Relaxed surfaces of BaNiP2O7 (P21/c)

Miller indices refer to the conventional cell with roughly a = 5.4 Å, b = 8.5 Å, c = 13.8 Å, beta = 112.9°. A slab's termination, or an adsorbate's site, needn't be the most stable one. Unless it was free, the lattice is the bulk crystal's, which may come from another functional.

A (011) slab (8 Ba, 8 Ni, 56 O and 16 P atoms), relaxed in r2SCAN+U:
88
Lattice="5.4482 0 0 0.1866 15.3702 0 0 0 30.9704" pbc="T T F"
O 1.464 14.191 8.101
Ba 4.193 14.767 8.328
O 0.884 6.253 9.076
P 1.429 13.421 9.411
O 0.096 1.162 9.469
O 0.197 12.538 9.477
O 3.311 5.485 9.574
Ni 4.631 6.763 9.555
O 2.791 12.784 9.645
O 2.631 0.95 9.866
O 1.417 3.933 9.945
P 1.804 5.376 9.936
O 3.515 8.098 10.029
P 1.224 0.757 10.405
Ni 4.16 11.637 10.481
O 1.224 14.51 10.608
Ba 4.145 2.994 10.836
O 5.195 9.85 10.909
P 3.874 9.112 11.108
O 2.811 10.198 11.195
O 1.671 5.969 11.444
O 1.012 1.401 11.768
O 4.528 12.574 12.148
O 3.969 8.26 12.471
O 5.308 4.635 12.644
O 2.268 3.886 12.748
P 1.3 5.081 12.735
Ba 1.144 10.926 13.049
O 4.203 14.78 13.24
Ni 1.601 2.127 13.542
P 4.097 13.195 13.455
O 3.626 1.812 13.65
O 1.609 5.964 13.929
O 2.687 12.883 13.9
P 3.705 8.65 14.018
O 2.198 8.66 14.224
O 4.281 10.059 14.179
P 4.308 0.605 14.283
O 0.372 0.739 14.392
O 5.108 12.785 14.534
O 4.446 7.595 14.82
Ba 3.88 4.581 14.916
Ni 1.002 7.344 15.214
O 1.529 3.116 15.376
O 3.693 0.176 15.616
Ni 4.353 11.3 15.785
Ba 1.524 14.094 16.015
O 0.896 11.052 16.194
O 0.28 5.855 16.442
O 4.855 2.554 16.617
P 0.922 2.689 16.71
O 1.064 8.589 16.841
O 3.137 10.022 16.841
O 3.761 12.77 16.94
O 2.709 5.786 17.042
P 1.624 10.003 17.027
O 1.609 1.48 17.344
Ni 3.634 1.154 17.439
P 1.308 5.469 17.513
O 1.218 3.883 17.752
Ba 4.204 7.742 18.018
P 4.125 13.561 18.177
O 5.566 13.997 18.261
O 3.176 14.765 18.292
O 1.303 10.393 18.558
O 0.9 6.1 18.822
O 4.24 1.753 19.262
O 3.771 12.575 19.378
O 2.549 8.555 19.88
P 1.416 9.581 19.962
Ba 1.104 0.231 20.075
O 0.158 8.726 20.119
O 4.205 4.033 20.379
Ni 1.273 7.026 20.503
P 4.035 2.431 20.612
O 1.668 10.633 21.017
P 3.892 12.759 20.972
O 2.636 2.203 21.164
O 2.682 5.834 21.26
Ni 0.801 12.234 21.326
O 5.022 13.786 21.257
O 2.5 13.192 21.414
O 5.164 2.018 21.545
P 4.013 5.168 21.549
O 5.278 6 21.485
O 4.533 11.475 21.483
Ba 1.249 3.852 22.628
O 3.943 4.409 22.866

A (011) slab with CO added as an adsorbate (8 Ba, 1 C, 8 Ni, 57 O and 16 P atoms), relaxed in r2SCAN+U with the first 23 atoms held:
90
Lattice="5.4482 0 0 0.1866 15.3702 0 0 0 30.9704" pbc="T T F"
O 1.476 14.125 6.835
Ba 4.189 14.68 7.05
O 0.801 6.251 7.782
Ni 4.416 6.543 7.962
P 1.445 13.35 8.144
O 3.089 5.203 8.193
O 0.178 12.519 8.221
O 0.049 1.023 8.259
O 2.785 12.658 8.344
O 2.603 0.922 8.518
P 1.601 5.244 8.615
O 1.012 3.874 8.658
O 3.753 8.06 8.778
P 1.239 0.675 9.138
Ni 4.178 11.6 9.255
O 1.326 14.425 9.36
Ba 4.119 2.859 9.64
O 5.285 9.886 9.698
P 4.003 9.079 9.864
O 2.886 10.113 9.952
O 1.604 5.868 10.115
O 1.08 1.319 10.505
O 4.531 12.543 10.927
O 4.092 8.223 11.226
O 5.283 4.572 11.404
P 1.276 5.019 11.442
O 2.244 3.824 11.453
Ba 1.205 10.915 11.797
O 4.223 14.757 11.995
P 4.114 13.175 12.231
Ni 1.618 2.07 12.287
O 3.651 1.78 12.423
O 1.627 5.929 12.604
O 2.706 12.872 12.689
P 3.762 8.634 12.753
O 2.249 8.618 12.921
O 4.314 10.05 12.921
P 4.333 0.567 13.051
O 0.399 0.694 13.153
O 5.122 12.782 13.321
Ba 3.877 4.53 13.645
O 4.484 7.587 13.588
Ni 1.041 7.298 13.905
O 1.54 3.087 14.099
O 3.719 0.13 14.38
Ni 4.393 11.291 14.552
Ba 1.572 14.051 14.827
O 0.952 10.996 14.85
O 0.314 5.81 15.145
O 4.863 2.517 15.327
P 0.928 2.65 15.429
O 1.115 8.536 15.535
O 3.182 9.97 15.537
P 1.668 9.954 15.694
O 2.731 5.72 15.776
O 3.832 12.653 15.872
O 1.616 1.444 16.061
Ni 3.647 1.137 16.192
P 1.324 5.42 16.233
O 1.216 3.839 16.48
Ba 4.222 7.684 16.666
P 4.18 13.567 17.033
O 5.614 14.042 17.049
O 3.199 14.753 17.031
O 1.322 10.375 17.214
O 0.907 6.06 17.535
O 4.191 1.893 17.972
O 3.892 12.714 18.362
O 2.547 8.526 18.525
P 1.411 9.544 18.587
Ba 1.15 0.342 18.835
O 0.144 8.712 18.758
O 4.156 4.164 19.11
Ni 1.266 7.017 19.197
P 4.032 2.543 19.336
O 1.612 10.599 19.645
O 4.486 14.686 19.843
O 2.661 2.312 19.947
P 3.866 13.327 19.869
O 2.667 5.937 20.081
O 5.209 2.186 20.228
O 5.269 6.096 20.239
O 2.366 13.406 20.241
P 4.006 5.255 20.309
Ni 1.084 12 20.736
O 4.613 12.309 20.732
Ba 1.255 3.929 21.383
O 3.965 4.494 21.627
C 1.188 12.629 22.594
O 1.218 13.159 23.587

A (011) slab with CO added as an adsorbate (8 Ba, 1 C, 8 Ni, 57 O and 16 P atoms, net moment 2 μB), relaxed in r2SCAN+U with the first 23 atoms held:
90
Lattice="5.4482 0 0 0.1866 15.3702 0 0 0 30.9704" pbc="T T F"
O 1.476 14.125 6.835
Ba 4.189 14.68 7.05
O 0.801 6.251 7.782
Ni 4.416 6.543 7.962
P 1.445 13.35 8.144
O 3.089 5.203 8.193
O 0.178 12.519 8.221
O 0.049 1.023 8.259
O 2.785 12.658 8.344
O 2.603 0.922 8.518
P 1.601 5.244 8.615
O 1.012 3.874 8.658
O 3.753 8.06 8.778
P 1.239 0.675 9.138
Ni 4.178 11.6 9.255
O 1.326 14.425 9.36
Ba 4.119 2.859 9.64
O 5.285 9.886 9.698
P 4.003 9.079 9.864
O 2.886 10.113 9.952
O 1.604 5.868 10.115
O 1.08 1.319 10.505
O 4.531 12.543 10.927
O 4.089 8.22 11.223
O 5.287 4.571 11.413
P 1.279 5.024 11.448
O 2.248 3.829 11.462
Ba 1.211 10.908 11.8
O 4.219 14.759 12.002
P 4.123 13.173 12.233
Ni 1.615 2.08 12.291
O 3.646 1.783 12.426
O 1.628 5.938 12.607
O 2.72 12.862 12.699
P 3.767 8.625 12.754
O 2.255 8.619 12.928
O 4.327 10.039 12.919
P 4.33 0.572 13.054
O 0.395 0.704 13.154
O 5.145 12.778 13.305
O 4.489 7.577 13.584
Ba 3.882 4.546 13.664
Ni 1.045 7.308 13.919
O 1.55 3.082 14.119
O 3.721 0.137 14.386
Ni 4.391 11.28 14.532
Ba 1.567 14.057 14.802
O 0.943 11.005 14.875
O 0.327 5.815 15.153
O 4.88 2.515 15.366
P 0.946 2.657 15.457
O 1.117 8.545 15.55
O 3.177 9.992 15.562
P 1.661 9.966 15.726
O 2.744 5.746 15.799
O 3.816 12.713 15.754
O 1.639 1.451 16.093
Ni 3.666 1.12 16.206
P 1.334 5.44 16.247
O 1.237 3.854 16.497
Ba 4.233 7.725 16.73
P 4.181 13.527 16.977
O 0.17 13.985 17.034
O 3.223 14.727 17.074
O 1.308 10.379 17.24
O 0.905 6.078 17.545
O 4.244 1.769 18.021
O 3.873 12.56 18.211
O 2.557 8.562 18.575
P 1.424 9.594 18.656
Ba 1.148 0.269 18.822
O 0.168 8.733 18.827
O 4.232 4.058 19.126
Ni 1.288 7.041 19.204
P 4.055 2.455 19.37
O 1.659 10.669 19.677
P 3.93 12.871 19.795
O 2.661 2.241 19.933
O 2.694 5.857 19.986
O 5.051 13.908 20.011
O 5.291 6.04 20.214
O 2.536 13.372 20.161
O 5.189 2.05 20.298
P 4.029 5.201 20.281
Ni 0.869 12.274 20.399
O 4.435 11.611 20.468
Ba 1.261 3.897 21.359
O 3.958 4.46 21.609
C 1.246 11.913 22.343
O 1.509 11.534 23.37

A (011) slab with CO added as an adsorbate (8 Ba, 1 C, 8 Ni, 57 O and 16 P atoms), relaxed in r2SCAN+U with the first 23 atoms held:
90
Lattice="5.4482 0 0 0.1866 15.3702 0 0 0 30.9704" pbc="T T F"
O 1.476 14.125 6.835
Ba 4.189 14.68 7.05
O 0.801 6.251 7.782
Ni 4.416 6.543 7.962
P 1.445 13.35 8.144
O 3.089 5.203 8.193
O 0.178 12.519 8.221
O 0.049 1.023 8.259
O 2.785 12.658 8.344
O 2.603 0.922 8.518
P 1.601 5.244 8.615
O 1.012 3.874 8.658
O 3.753 8.06 8.778
P 1.239 0.675 9.138
Ni 4.178 11.6 9.255
O 1.326 14.425 9.36
Ba 4.119 2.859 9.64
O 5.285 9.886 9.698
P 4.003 9.079 9.864
O 2.886 10.113 9.952
O 1.604 5.868 10.115
O 1.08 1.319 10.505
O 4.531 12.543 10.927
O 4.09 8.219 11.222
O 5.286 4.569 11.41
P 1.278 5.021 11.446
O 2.248 3.826 11.458
Ba 1.208 10.909 11.799
O 4.221 14.761 12.001
P 4.119 13.176 12.231
Ni 1.617 2.076 12.292
O 3.649 1.783 12.433
O 1.626 5.932 12.607
O 2.714 12.869 12.692
P 3.762 8.626 12.751
O 2.25 8.616 12.921
O 4.318 10.042 12.916
P 4.333 0.57 13.057
O 0.399 0.699 13.158
O 5.134 12.781 13.31
O 4.484 7.578 13.583
Ba 3.881 4.547 13.658
Ni 1.041 7.305 13.914
O 1.547 3.085 14.116
O 3.723 0.132 14.389
Ni 4.391 11.281 14.534
O 0.947 10.998 14.84
Ba 1.57 14.044 14.81
O 0.32 5.816 15.152
O 4.88 2.515 15.365
P 0.945 2.659 15.453
O 1.107 8.543 15.537
O 3.173 9.98 15.544
P 1.657 9.962 15.703
O 2.74 5.749 15.789
O 3.819 12.69 15.792
O 1.642 1.455 16.09
Ni 3.667 1.12 16.203
P 1.332 5.442 16.242
O 1.235 3.857 16.493
Ba 4.226 7.723 16.721
P 4.185 13.524 17.003
O 0.174 13.983 17.046
O 3.229 14.73 17.078
O 1.294 10.39 17.206
O 0.912 6.085 17.542
O 4.234 1.796 18.017
O 3.877 12.583 18.26
O 2.554 8.598 18.562
P 1.415 9.624 18.631
Ba 1.156 0.31 18.802
O 0.165 8.756 18.812
O 4.226 4.092 19.116
Ni 1.29 7.07 19.19
P 4.055 2.487 19.364
O 1.627 10.723 19.624
P 3.935 12.939 19.84
O 2.664 2.275 19.937
O 2.701 5.9 19.983
O 5.088 13.951 20.006
O 5.298 6.071 20.203
O 2.55 13.483 20.181
O 5.195 2.09 20.287
P 4.034 5.236 20.273
Ni 0.901 12.316 20.46
O 4.39 11.695 20.57
Ba 1.268 3.93 21.349
O 3.965 4.496 21.602
C 1.434 11.681 22.26
O 1.752 11.206 23.227

A (011) slab (8 Ba, 8 Ni, 56 O and 16 P atoms), relaxed in r2SCAN+U with the first 23 atoms held:
88
Lattice="5.4482 0 0 0.1866 15.3702 0 0 0 30.9704" pbc="T T F"
O 1.476 14.125 6.835
Ba 4.189 14.68 7.05
O 0.801 6.251 7.782
Ni 4.416 6.543 7.962
P 1.445 13.35 8.144
O 3.089 5.203 8.193
O 0.178 12.519 8.221
O 0.049 1.023 8.259
O 2.785 12.658 8.344
O 2.603 0.922 8.518
P 1.601 5.244 8.615
O 1.012 3.874 8.658
O 3.753 8.06 8.778
P 1.239 0.675 9.138
Ni 4.178 11.6 9.255
O 1.326 14.425 9.36
Ba 4.119 2.859 9.64
O 5.285 9.886 9.698
P 4.003 9.079 9.864
O 2.886 10.113 9.952
O 1.604 5.868 10.115
O 1.08 1.319 10.505
O 4.531 12.543 10.927
O 4.091 8.218 11.221
O 5.286 4.568 11.409
P 1.278 5.02 11.445
O 2.247 3.824 11.458
Ba 1.208 10.91 11.798
O 4.223 14.761 12.001
P 4.117 13.176 12.231
Ni 1.618 2.074 12.293
O 3.65 1.783 12.435
O 1.627 5.93 12.606
P 3.761 8.626 12.749
O 2.71 12.873 12.69
O 2.248 8.615 12.916
O 4.315 10.043 12.913
P 4.335 0.57 13.058
O 0.4 0.698 13.16
O 5.13 12.782 13.312
O 4.483 7.579 13.582
Ba 3.883 4.544 13.658
Ni 1.039 7.303 13.907
O 1.551 3.082 14.12
O 3.724 0.131 14.39
Ni 4.39 11.279 14.532
O 0.95 10.993 14.824
Ba 1.568 14.041 14.816
O 0.323 5.814 15.15
O 4.882 2.515 15.368
P 0.948 2.661 15.458
O 1.106 8.539 15.528
O 3.174 9.973 15.536
P 1.658 9.958 15.688
O 2.745 5.749 15.785
O 3.813 12.679 15.801
O 1.643 1.456 16.097
Ni 3.669 1.119 16.204
P 1.337 5.446 16.24
O 1.238 3.86 16.496
Ba 4.231 7.722 16.725
P 4.18 13.512 17.013
O 0.175 13.954 17.06
O 3.235 14.727 17.077
O 1.289 10.389 17.188
O 0.919 6.098 17.536
O 4.241 1.786 18.017
O 3.84 12.58 18.271
O 2.564 8.613 18.56
P 1.423 9.634 18.616
Ba 1.167 0.317 18.803
O 0.176 8.771 18.817
O 4.237 4.088 19.102
Ni 1.299 7.078 19.19
P 4.063 2.487 19.36
O 1.647 10.762 19.583
O 2.672 2.278 19.933
P 3.951 12.917 19.855
O 2.707 5.894 19.959
O 5.102 13.946 19.968
O 5.303 6.071 20.188
O 5.204 2.091 20.283
P 4.04 5.235 20.257
Ni 0.909 12.346 20.312
O 2.576 13.445 20.255
O 4.471 11.689 20.565
Ba 1.274 3.931 21.358
O 3.969 4.496 21.586

A (011) slab with H2O added as an adsorbate (8 Ba, 2 H, 8 Ni, 57 O and 16 P atoms), relaxed in r2SCAN+U with the first 23 atoms held:
91
Lattice="5.4482 0 0 0.1866 15.3702 0 0 0 30.9704" pbc="T T F"
O 1.476 14.125 6.835
Ba 4.189 14.68 7.05
O 0.801 6.251 7.782
Ni 4.416 6.543 7.962
P 1.445 13.35 8.144
O 3.089 5.203 8.193
O 0.178 12.519 8.221
O 0.049 1.023 8.259
O 2.785 12.658 8.344
O 2.603 0.922 8.518
P 1.601 5.244 8.615
O 1.012 3.874 8.658
O 3.753 8.06 8.778
P 1.239 0.675 9.138
Ni 4.178 11.6 9.255
O 1.326 14.425 9.36
Ba 4.119 2.859 9.64
O 5.285 9.886 9.698
P 4.003 9.079 9.864
O 2.886 10.113 9.952
O 1.604 5.868 10.115
O 1.08 1.319 10.505
O 4.531 12.543 10.927
O 4.098 8.237 11.236
O 2.272 3.832 11.437
O 5.293 4.512 11.362
P 1.274 5.004 11.432
Ba 1.225 10.892 11.814
O 4.223 14.766 11.993
P 4.129 13.181 12.232
Ni 1.624 2.085 12.268
O 3.657 1.782 12.458
O 1.55 5.897 12.615
O 2.736 12.868 12.734
P 3.802 8.649 12.774
O 4.284 10.097 12.916
O 2.297 8.575 12.988
P 4.348 0.562 13.062
O 0.415 0.699 13.15
O 5.161 12.804 13.305
Ba 3.962 4.477 13.618
O 4.592 7.652 13.602
O 1.506 3.149 14.024
Ni 1.132 7.242 14.013
O 3.763 0.115 14.398
Ni 4.42 11.35 14.545
O 0.95 10.995 14.773
Ba 1.558 14.115 14.833
O 2.532 5.967 15.225
P 1.055 2.702 15.415
O 4.99 2.554 15.483
O 0.102 5.844 15.468
O 1.155 8.565 15.598
O 3.164 10.101 15.589
P 1.645 10.007 15.689
O 1.811 1.523 15.988
O 4.255 12.749 15.974
P 1.417 5.509 16.168
Ni 3.81 1.07 16.27
O 1.488 3.932 16.394
Ba 4.001 7.732 16.601
O 5.465 14.785 16.919
P 4.305 13.793 17.058
O 3.035 14.646 17.076
O 1.213 10.478 17.173
O 1.628 6.133 17.52
O 3.805 2.024 18.067
O 4.44 13.003 18.444
O 0.108 8.555 18.497
P 1.168 9.654 18.553
O 2.498 8.923 18.763
Ba 1.4 0.583 18.903
O 3.769 4.318 19.169
Ni 1.384 7.122 19.187
P 3.992 2.703 19.406
O 0.806 10.688 19.577
O 5.407 2.588 19.948
P 4.258 13.647 19.941
O 4.72 15.061 19.896
O 5.419 6.025 20.049
O 2.738 13.553 20.223
P 4.051 5.421 20.331
O 2.837 6.332 20.265
O 2.882 2.311 20.371
H 3.16 10.156 20.424
Ni 1.537 12.088 20.604
O 5.087 12.726 20.843
H 3.955 11.37 21.028
O 3.107 10.871 21.083
Ba 1.363 4.103 21.458
O 4.092 4.699 21.668

A (011) slab with H2O added as an adsorbate (8 Ba, 2 H, 8 Ni, 57 O and 16 P atoms), relaxed in r2SCAN+U with the first 23 atoms held:
91
Lattice="5.4482 0 0 0.1866 15.3702 0 0 0 30.9704" pbc="T T F"
O 1.476 14.125 6.835
Ba 4.189 14.68 7.05
O 0.801 6.251 7.782
Ni 4.416 6.543 7.962
P 1.445 13.35 8.144
O 3.089 5.203 8.193
O 0.178 12.519 8.221
O 0.049 1.023 8.259
O 2.785 12.658 8.344
O 2.603 0.922 8.518
P 1.601 5.244 8.615
O 1.012 3.874 8.658
O 3.753 8.06 8.778
P 1.239 0.675 9.138
Ni 4.178 11.6 9.255
O 1.326 14.425 9.36
Ba 4.119 2.859 9.64
O 5.285 9.886 9.698
P 4.003 9.079 9.864
O 2.886 10.113 9.952
O 1.604 5.868 10.115
O 1.08 1.319 10.505
O 4.531 12.543 10.927
O 4.091 8.225 11.227
O 5.284 4.569 11.403
P 1.276 5.02 11.443
O 2.246 3.827 11.453
Ba 1.204 10.909 11.8
O 4.218 14.755 11.996
P 4.113 13.172 12.232
Ni 1.618 2.071 12.285
O 3.652 1.779 12.426
O 1.618 5.931 12.606
O 2.706 12.865 12.689
P 3.764 8.631 12.757
O 2.252 8.617 12.93
O 4.319 10.046 12.931
P 4.334 0.565 13.052
O 0.4 0.691 13.152
O 5.117 12.778 13.325
Ba 3.879 4.541 13.644
O 4.487 7.579 13.586
Ni 1.042 7.301 13.917
O 1.533 3.093 14.089
O 3.721 0.128 14.381
Ni 4.39 11.288 14.564
Ba 1.576 14.044 14.819
O 0.945 11.01 14.875
O 0.31 5.815 15.155
O 4.861 2.521 15.326
P 0.927 2.653 15.42
O 3.172 9.973 15.55
O 1.104 8.546 15.55
P 1.659 9.962 15.717
O 2.729 5.729 15.769
O 3.83 12.645 15.892
O 1.614 1.443 16.046
Ni 3.646 1.141 16.187
P 1.326 5.421 16.236
O 1.223 3.838 16.473
Ba 4.214 7.689 16.683
P 4.191 13.575 17.033
O 0.171 14.062 17.032
O 3.204 14.755 17.034
O 1.317 10.383 17.238
O 0.918 6.049 17.546
O 4.12 1.922 17.977
O 3.934 12.733 18.382
O 2.533 8.527 18.542
P 1.393 9.544 18.612
Ba 1.161 0.408 18.793
O 0.128 8.698 18.759
O 4.051 4.195 19.116
Ni 1.264 7.014 19.207
P 4.003 2.571 19.345
O 1.583 10.566 19.692
O 4.556 14.72 19.833
P 3.893 13.387 19.866
O 2.67 2.294 20.019
O 5.231 2.257 20.182
O 2.67 5.999 20.166
O 5.28 6.067 20.245
O 2.398 13.481 20.226
P 3.992 5.268 20.338
Ni 1.125 12.096 20.726
O 4.618 12.359 20.765
Ba 1.262 3.935 21.434
O 3.968 4.492 21.647
H 3.337 11.728 21.737
H 2.504 10.451 21.839
O 2.479 11.381 22.095

A (011) slab with H2O added as an adsorbate (8 Ba, 2 H, 8 Ni, 57 O and 16 P atoms), relaxed in r2SCAN+U with the first 23 atoms held:
91
Lattice="5.4482 0 0 0.1866 15.3702 0 0 0 30.9704" pbc="T T F"
O 1.476 14.125 6.835
Ba 4.189 14.68 7.05
O 0.801 6.251 7.782
Ni 4.416 6.543 7.962
P 1.445 13.35 8.144
O 3.089 5.203 8.193
O 0.178 12.519 8.221
O 0.049 1.023 8.259
O 2.785 12.658 8.344
O 2.603 0.922 8.518
P 1.601 5.244 8.615
O 1.012 3.874 8.658
O 3.753 8.06 8.778
P 1.239 0.675 9.138
Ni 4.178 11.6 9.255
O 1.326 14.425 9.36
Ba 4.119 2.859 9.64
O 5.285 9.886 9.698
P 4.003 9.079 9.864
O 2.886 10.113 9.952
O 1.604 5.868 10.115
O 1.08 1.319 10.505
O 4.531 12.543 10.927
O 4.09 8.233 11.235
O 5.274 4.525 11.342
O 2.253 3.829 11.434
P 1.257 5.002 11.425
Ba 1.205 10.876 11.825
O 4.22 14.761 12.008
P 4.116 13.173 12.233
Ni 1.64 2.073 12.263
O 3.68 1.789 12.422
O 1.525 5.885 12.62
O 2.708 12.865 12.69
P 3.778 8.627 12.774
O 4.268 10.07 12.935
P 4.362 0.575 13.048
O 2.271 8.554 12.978
O 0.429 0.695 13.143
O 5.119 12.793 13.331
Ba 3.932 4.538 13.586
O 4.557 7.612 13.59
O 1.553 3.119 14.036
Ni 1.098 7.235 14.016
O 3.768 0.166 14.395
Ni 4.366 11.32 14.568
O 0.906 10.993 14.807
Ba 1.625 14.079 14.828
O 2.491 5.967 15.241
O 4.94 2.621 15.398
P 1.01 2.712 15.402
O 5.51 5.829 15.482
O 1.066 8.549 15.591
O 3.11 10.028 15.583
P 1.592 9.978 15.702
O 1.686 1.498 16.021
O 3.944 12.676 15.965
Ni 3.703 1.193 16.191
P 1.377 5.502 16.181
O 1.453 3.919 16.397
Ba 3.966 7.71 16.647
O 0.251 14.207 17.033
O 3.263 14.805 17.03
P 4.291 13.659 17.068
O 1.176 10.436 17.193
O 1.587 6.112 17.538
O 3.922 2.045 17.985
O 5.527 8.518 18.533
O 4.096 12.873 18.459
P 1.132 9.625 18.578
Ba 1.345 0.497 18.848
O 2.462 8.894 18.796
O 3.848 4.304 19.142
Ni 1.377 7.098 19.219
P 4.013 2.68 19.355
O 0.762 10.666 19.59
O 4.621 14.977 19.791
P 4.097 13.59 19.928
O 5.387 2.5 19.979
O 5.441 6 20.123
O 2.838 2.291 20.237
P 4.068 5.378 20.343
O 2.852 6.282 20.261
O 2.597 13.573 20.319
H 3.056 10.163 20.558
Ni 1.41 12.081 20.648
O 4.942 12.684 20.834
H 3.828 11.408 21.118
O 2.984 10.896 21.193
Ba 1.365 4.031 21.449
O 4.077 4.62 21.661

A (011) slab with H2O added as an adsorbate (8 Ba, 2 H, 8 Ni, 57 O and 16 P atoms), relaxed in r2SCAN+U with the first 23 atoms held:
91
Lattice="5.4482 0 0 0.1866 15.3702 0 0 0 30.9704" pbc="T T F"
O 1.476 14.125 6.835
Ba 4.189 14.68 7.05
O 0.801 6.251 7.782
Ni 4.416 6.543 7.962
P 1.445 13.35 8.144
O 3.089 5.203 8.193
O 0.178 12.519 8.221
O 0.049 1.023 8.259
O 2.785 12.658 8.344
O 2.603 0.922 8.518
P 1.601 5.244 8.615
O 1.012 3.874 8.658
O 3.753 8.06 8.778
P 1.239 0.675 9.138
Ni 4.178 11.6 9.255
O 1.326 14.425 9.36
Ba 4.119 2.859 9.64
O 5.285 9.886 9.698
P 4.003 9.079 9.864
O 2.886 10.113 9.952
O 1.604 5.868 10.115
O 1.08 1.319 10.505
O 4.531 12.543 10.927
O 4.091 8.225 11.227
O 5.282 4.571 11.401
P 1.275 5.019 11.442
O 2.244 3.825 11.452
Ba 1.202 10.911 11.8
O 4.223 14.756 11.994
P 4.111 13.174 12.231
Ni 1.618 2.07 12.285
O 3.652 1.779 12.423
O 1.621 5.929 12.605
O 2.702 12.872 12.682
P 3.759 8.633 12.755
O 2.246 8.616 12.923
O 4.309 10.05 12.927
P 4.335 0.566 13.05
O 0.4 0.692 13.151
O 5.114 12.781 13.325
Ba 3.876 4.534 13.641
O 4.482 7.586 13.588
Ni 1.038 7.298 13.91
O 1.534 3.091 14.089
O 3.721 0.128 14.378
Ni 4.392 11.289 14.561
Ba 1.582 14.047 14.822
O 0.948 11 14.851
O 0.306 5.811 15.149
O 4.86 2.517 15.32
P 0.925 2.651 15.418
O 1.107 8.539 15.537
O 3.172 9.975 15.549
P 1.658 9.957 15.703
O 2.724 5.72 15.767
O 3.851 12.65 15.895
O 1.614 1.442 16.046
Ni 3.644 1.141 16.185
P 1.319 5.417 16.232
O 1.213 3.835 16.473
Ba 4.208 7.682 16.667
P 4.206 13.584 17.035
O 0.182 14.081 17.034
O 3.209 14.756 17.036
O 1.298 10.38 17.218
O 0.909 6.049 17.54
O 4.124 1.93 17.968
O 3.957 12.743 18.386
O 2.521 8.527 18.516
P 1.381 9.544 18.593
O 0.118 8.698 18.748
Ba 1.173 0.409 18.811
O 4.055 4.205 19.106
Ni 1.261 7.015 19.197
P 4.009 2.581 19.336
O 1.581 10.57 19.67
O 4.557 14.739 19.837
P 3.909 13.399 19.869
O 2.678 2.304 20.011
O 5.238 2.269 20.171
O 2.668 6.004 20.154
O 5.277 6.079 20.241
O 2.412 13.477 20.227
P 3.992 5.276 20.329
Ni 1.143 12.089 20.734
O 4.646 12.378 20.767
Ba 1.26 3.943 21.43
O 3.967 4.499 21.638
H 2.55 10.413 21.68
H 3.367 11.701 21.744
O 2.512 11.306 22.049

A (011) slab (8 Ba, 8 Ni, 56 O and 16 P atoms), relaxed in r2SCAN+U with the first 23 atoms held:
88
Lattice="5.4482 0 0 0.1866 15.3702 0 0 0 30.9704" pbc="T T F"
O 1.476 14.125 6.835
Ba 4.189 14.68 7.05
O 0.801 6.251 7.782
Ni 4.416 6.543 7.962
P 1.445 13.35 8.144
O 3.089 5.203 8.193
O 0.178 12.519 8.221
O 0.049 1.023 8.259
O 2.785 12.658 8.344
O 2.603 0.922 8.518
P 1.601 5.244 8.615
O 1.012 3.874 8.658
O 3.753 8.06 8.778
P 1.239 0.675 9.138
Ni 4.178 11.6 9.255
O 1.326 14.425 9.36
Ba 4.119 2.859 9.64
O 5.285 9.886 9.698
P 4.003 9.079 9.864
O 2.886 10.113 9.952
O 1.604 5.868 10.115
O 1.08 1.319 10.505
O 4.531 12.543 10.927
O 4.092 8.224 11.227
O 5.282 4.574 11.404
P 1.275 5.022 11.443
O 2.243 3.826 11.454
Ba 1.206 10.914 11.796
O 4.222 14.755 11.993
P 4.113 13.174 12.232
Ni 1.617 2.071 12.285
O 3.65 1.78 12.416
O 1.625 5.934 12.603
O 2.705 12.871 12.689
P 3.764 8.633 12.755
O 2.252 8.621 12.925
O 4.321 10.048 12.925
P 4.332 0.568 13.046
O 0.397 0.694 13.149
O 5.121 12.779 13.321
Ba 3.873 4.537 13.643
O 4.486 7.584 13.588
Ni 1.043 7.302 13.909
O 1.536 3.086 14.093
O 3.716 0.132 14.374
Ni 4.394 11.289 14.556
Ba 1.564 14.053 14.824
O 0.952 11.006 14.88
O 0.32 5.81 15.143
O 4.854 2.523 15.317
P 0.92 2.65 15.421
O 1.118 8.542 15.542
O 3.186 9.971 15.545
P 1.673 9.957 15.713
O 2.733 5.716 15.785
O 3.818 12.657 15.864
O 1.601 1.438 16.051
Ni 3.636 1.147 16.181
P 1.323 5.415 16.236
O 1.213 3.833 16.475
Ba 4.231 7.677 16.666
P 4.166 13.569 17.025
O 3.197 14.763 17.015
O 5.607 14.017 17.065
O 1.344 10.367 17.241
O 0.897 6.046 17.539
O 4.174 1.899 17.961
O 3.839 12.722 18.353
O 2.548 8.473 18.512
P 1.434 9.511 18.603
Ba 1.137 0.359 18.828
O 0.149 8.706 18.769
O 4.123 4.164 19.107
Ni 1.256 6.99 19.208
P 4.014 2.544 19.328
O 1.692 10.527 19.69
O 4.429 14.713 19.812
O 2.647 2.302 19.944
P 3.842 13.343 19.853
O 2.647 5.923 20.116
O 5.2 2.19 20.21
O 5.253 6.079 20.245
P 3.991 5.241 20.321
O 2.354 13.381 20.275
Ni 1.028 12.04 20.512
O 4.643 12.336 20.686
Ba 1.245 3.91 21.412
O 3.961 4.466 21.63
